Relaxed point defects in Cs3Na9B4O12 (Cm)

Each is one defect in a periodic cell, named by the atoms that it adds and removes. Nearby atoms may have rearranged, and its site needn't be the most stable one. Unless it was free, the lattice is the bulk crystal's, which may come from another functional.

F in place of one O atom (B16Cs12FNa36O47, charge +1), loosely relaxed in r2SCAN:
112
Lattice="0 11.3353 0 0.0061 0 -12.3436 -11.1926 5.6677 -6.1664" pbc="T T T"
Na -9.192 8.45 -17.101
Na -9.193 14.223 -17.102
B -9.922 5.668 -15.561
F -5.744 5.668 -15.373
O -9.186 6.856 -15.428
Cs -6.349 8.594 -15.429
O -9.256 10.146 -15.412
B -10.002 11.335 -15.389
O -9.256 12.525 -15.411
Cs -6.345 14.073 -15.429
O -9.186 15.816 -15.428
Na -7.741 5.668 -13.986
Na -7.787 11.33 -13.894
Na -3.549 2.865 -13.733
Na -3.549 8.476 -13.731
Na -9.188 8.562 -13.748
Na -9.187 14.108 -13.749
O -5.395 3.125 -12.382
O -1.804 3.962 -12.394
Cs -10.503 5.666 -12.379
O -1.805 7.373 -12.392
O -5.396 8.209 -12.38
B -6.772 8.362 -12.353
O -7.395 9.618 -12.37
Cs -4.871 11.335 -12.385
O -7.394 13.052 -12.372
B -6.772 14.307 -12.355
O -2.002 1.584 -12.32
B -1.176 2.707 -12.349
O -7.596 4.097 -12.325
O -7.596 7.238 -12.324
B -1.176 8.627 -12.349
O -11.006 8.773 -12.338
O -2.001 9.752 -12.321
O -11.007 13.893 -12.339
Na -11.185 11.334 -12.131
Na -0.031 11.335 -12.129
Na -5.609 5.669 -11.98
Na -3.582 2.892 -10.925
Na -3.579 8.442 -10.925
Na -9.176 8.559 -10.922
Na -9.176 14.112 -10.924
Na -2.019 5.664 -10.749
Na -7.627 11.338 -10.728
Na -7.781 5.669 -10.614
Na -2.155 11.335 -10.614
O -5.722 5.669 -9.6
O -0.083 11.336 -9.646
B -4.353 5.669 -9.387
B -9.976 11.336 -9.368
Cs -0.729 2.814 -9.25
O -3.632 4.479 -9.26
O -3.632 6.859 -9.258
O -9.252 10.145 -9.254
O -9.253 12.526 -9.254
B -10.024 5.669 -9.215
O -0.185 5.667 -9.246
O -9.282 6.858 -9.243
Cs -6.333 8.496 -9.247
Cs -0.729 8.519 -9.25
O -3.682 10.147 -9.248
O -5.802 11.337 -9.219
B -4.423 11.336 -9.215
O -3.681 12.525 -9.249
Cs -6.335 14.179 -9.249
O -9.281 15.815 -9.244
Na -2.05 5.668 -7.905
Na -7.68 11.336 -7.891
Na -7.753 5.674 -7.785
Na -2.178 11.332 -7.739
Na -3.579 2.777 -7.604
Na -9.183 8.442 -7.58
Na -3.583 8.562 -7.598
Na -9.182 14.231 -7.58
Cs -4.874 5.667 -6.307
O -1.816 1.706 -6.192
B -1.189 2.961 -6.171
O -7.407 3.974 -6.187
O -7.409 7.36 -6.183
O -11 8.236 -6.164
B -1.19 8.371 -6.169
B -6.78 8.615 -6.167
O -5.403 8.745 -6.159
O -1.817 9.626 -6.19
O -7.598 9.743 -6.152
Cs -10.445 11.334 -6.192
O -7.599 12.928 -6.153
O -5.402 13.923 -6.164
B -6.779 14.055 -6.17
O -10.999 14.433 -6.165
O -2.017 4.084 -6.15
O -2.019 7.248 -6.145
Na -5.629 11.339 -5.981
Na -3.574 2.715 -4.8
Na -3.574 8.618 -4.797
Na -7.778 5.66 -4.686
Na -2.025 11.336 -4.555
Na -2.118 5.659 -4.504
Na -7.77 11.339 -4.469
O -5.721 11.336 -3.49
O -0.157 5.667 -3.402
B -4.362 11.336 -3.221
Cs -0.715 2.823 -3.08
O -3.703 4.464 -3.087
O -3.7 6.868 -3.079
Cs -0.717 8.512 -3.08
O -3.645 10.144 -3.076
O -0.209 11.336 -3.066
O -3.646 12.529 -3.077
B -4.268 5.667 -3.048
Na -2.072 11.342 -1.711
Na -1.996 5.668 -1.585

F in place of one O atom (B16Cs12FNa36O47, charge -1), loosely relaxed in r2SCAN:
112
Lattice="0 11.3353 0 0.0061 0 -12.3436 -11.1926 5.6677 -6.1664" pbc="T T T"
Na -9.146 8.423 -17.109
Na -9.138 14.247 -17.102
B -9.946 5.662 -15.515
O -9.209 6.85 -15.433
Cs -6.277 8.475 -15.405
O -9.284 10.14 -15.442
B -10.025 11.332 -15.417
O -9.278 12.52 -15.445
Cs -6.228 14.134 -15.395
O -9.214 15.808 -15.429
Na -7.637 5.639 -14.041
Na -7.832 11.331 -13.913
Na -9.207 8.551 -13.775
Na -9.2 14.107 -13.778
Na -3.666 7.919 -13.569
Na -3.755 3.653 -13.464
F -3.733 5.735 -12.601
O -1.582 7.441 -12.485
Cs -4.855 11.338 -12.493
B -1.096 2.621 -12.354
O -1.642 3.893 -12.445
Cs -10.484 5.662 -12.402
B -1.076 8.725 -12.367
O -11.017 8.765 -12.369
O -7.548 9.665 -12.367
O -7.556 13.005 -12.371
O -11.021 13.898 -12.376
O -7.635 4.055 -12.323
O -7.657 7.28 -12.324
B -6.876 8.441 -12.323
O -5.502 8.358 -12.266
O -1.979 9.779 -12.256
B -6.865 14.226 -12.318
O -1.957 1.537 -12.243
O -5.494 2.94 -12.249
Na -0.008 0.012 -12.095
Na -5.717 5.866 -12.002
Na -2.229 5.681 -10.997
Na -3.589 2.834 -10.918
Na -3.6 8.485 -10.935
Na -9.259 8.577 -10.912
Na -9.25 14.085 -10.929
Na -7.647 11.34 -10.734
Na -7.819 5.644 -10.64
Na -2.155 11.328 -10.593
O -5.799 5.678 -9.557
O -0.132 11.334 -9.473
B -4.419 5.668 -9.411
B -9.992 11.332 -9.392
Cs -0.742 2.843 -9.299
O -3.703 4.473 -9.295
O -0.206 5.665 -9.265
O -9.311 6.848 -9.269
O -3.69 6.859 -9.308
Cs -0.743 8.48 -9.303
O -3.704 10.142 -9.255
Cs -6.362 14.18 -9.264
O -9.318 15.808 -9.277
B -10.059 5.663 -9.244
Cs -6.375 8.5 -9.247
O -9.27 10.144 -9.234
O -5.82 11.338 -9.23
B -4.441 11.333 -9.227
O -9.275 12.524 -9.233
O -3.696 12.518 -9.247
Na -2.097 5.657 -8.002
Na -7.696 11.338 -7.886
Na -7.754 5.672 -7.812
Na -2.132 11.332 -7.796
Na -3.587 2.776 -7.625
Na -9.192 8.417 -7.606
Na -3.587 8.555 -7.621
Na -9.192 14.246 -7.597
Cs -4.867 5.665 -6.331
O -1.825 1.703 -6.238
B -1.199 2.955 -6.223
O -7.406 3.958 -6.24
O -2.019 4.082 -6.247
O -2.022 7.24 -6.248
O -7.409 7.368 -6.225
O -10.92 8.089 -6.179
B -1.203 8.368 -6.224
B -6.785 8.624 -6.193
O -5.411 8.772 -6.21
O -1.832 9.621 -6.227
O -7.611 9.746 -6.156
Cs -10.444 11.32 -6.198
O -5.411 13.888 -6.215
B -6.784 14.038 -6.196
O -10.908 14.634 -6.169
O -7.611 12.916 -6.145
Na -0.048 5.648 -6.013
Na -5.623 11.34 -5.969
Na -3.595 2.777 -4.818
Na -3.598 8.552 -4.806
Na -7.678 5.653 -4.643
Na -2.203 5.656 -4.553
Na -2.045 11.322 -4.606
Na -7.765 11.327 -4.457
O -0.152 5.661 -3.519
O -5.726 11.293 -3.508
B -4.351 11.284 -3.296
O -3.623 12.469 -3.25
O -3.735 4.49 -3.233
O -3.747 6.833 -3.243
Cs -0.849 2.834 -3.069
B -4.481 5.66 -3.143
Cs -0.805 8.493 -3.089
O -3.648 10.092 -3.117
O -0.243 11.334 -3.102
Na -2.051 5.686 -1.65
Na -2.122 11.332 -1.71

F in place of one O atom (B16Cs12FNa36O47, atomic moments summing to 0.3 μB), loosely relaxed in r2SCAN:
112
Lattice="0 11.3353 0 0.0061 0 -12.3436 -11.1926 5.6677 -6.1664" pbc="T T T"
Na -9.175 8.447 -17.097
Na -9.173 14.224 -17.095
B -9.909 5.667 -15.542
O -9.176 6.856 -15.42
Cs -6.32 8.573 -15.408
O -9.279 10.145 -15.429
B -10.023 11.335 -15.403
O -9.279 12.525 -15.427
Cs -6.318 14.093 -15.407
O -9.175 15.815 -15.42
Na -7.636 5.663 -14.008
Na -7.823 11.334 -13.893
Na -9.186 8.562 -13.751
Na -9.185 14.11 -13.752
Na -3.595 2.955 -13.717
Na -3.594 8.382 -13.719
Cs -10.473 5.667 -12.384
O -11.005 8.75 -12.351
O -7.49 9.654 -12.366
Cs -4.874 11.333 -12.401
O -7.49 13.018 -12.366
O -11.005 13.918 -12.351
O -1.993 1.564 -12.313
B -1.144 2.667 -12.335
O -5.43 2.971 -12.301
O -1.74 3.93 -12.349
O -7.582 4.068 -12.326
O -7.585 7.268 -12.328
O -1.741 7.4 -12.347
B -6.808 8.428 -12.329
O -5.432 8.362 -12.3
B -1.145 8.664 -12.335
O -1.993 9.768 -12.317
B -6.806 14.242 -12.329
Na -0.011 11.336 -12.125
Na -5.521 5.674 -12.037
Na -3.58 2.887 -10.924
Na -3.579 8.446 -10.923
Na -9.2 8.573 -10.929
Na -9.197 14.104 -10.93
Na -2.064 5.66 -10.757
Na -7.619 11.336 -10.726
Na -7.75 5.674 -10.645
Na -2.147 11.332 -10.612
O -0.078 11.335 -9.602
O -5.748 5.668 -9.523
B -4.373 5.668 -9.352
B -9.937 11.336 -9.405
Cs -0.732 2.823 -9.251
O -9.272 6.857 -9.267
O -9.272 15.815 -9.267
O -3.648 4.476 -9.246
B -10.014 5.668 -9.235
O -0.206 5.667 -9.247
O -3.647 6.859 -9.245
Cs -6.332 8.503 -9.247
Cs -0.732 8.511 -9.25
O -9.224 10.144 -9.232
O -3.663 10.148 -9.238
O -5.786 11.336 -9.205
B -4.408 11.336 -9.208
O -9.224 12.528 -9.235
O -3.663 12.523 -9.238
Cs -6.33 14.17 -9.249
Na -2.059 5.668 -7.903
Na -7.668 11.342 -7.88
Na -7.695 5.664 -7.825
Na -2.159 11.339 -7.737
Na -3.585 2.78 -7.59
Na -9.166 8.417 -7.587
Na -3.585 8.559 -7.589
Na -9.169 14.254 -7.585
O -1.821 1.699 -6.185
B -1.188 2.951 -6.179
O -7.399 3.969 -6.199
O -2.006 4.079 -6.177
Cs -4.854 5.667 -6.247
O -2.007 7.255 -6.176
O -7.4 7.366 -6.202
O -10.969 8.164 -6.168
B -1.188 8.383 -6.179
B -6.778 8.623 -6.171
O -5.402 8.764 -6.169
O -1.821 9.635 -6.186
Cs -10.467 11.335 -6.245
O -5.402 13.905 -6.169
B -6.777 14.048 -6.17
O -10.969 14.501 -6.165
O -7.604 9.745 -6.144
O -7.605 12.926 -6.143
Na -0.005 5.667 -5.973
Na -5.624 11.335 -5.96
Na -3.576 2.732 -4.79
Na -3.578 8.608 -4.792
Na -7.742 5.672 -4.681
Na -2.02 11.335 -4.554
Na -2.143 5.666 -4.494
Na -7.776 11.337 -4.465
O -0.088 5.667 -3.556
O -5.711 11.335 -3.506
F -5.812 5.666 -3.293
O -3.717 4.461 -3.188
O -3.718 6.875 -3.188
B -4.355 11.336 -3.22
Cs -0.732 2.864 -3.067
Cs -0.733 8.469 -3.068
O -3.638 10.144 -3.066
O -0.201 11.336 -3.08
O -3.639 12.528 -3.067
B -4.29 5.667 -2.969
Na -2.068 11.341 -1.711
Na -2.279 5.663 -1.396
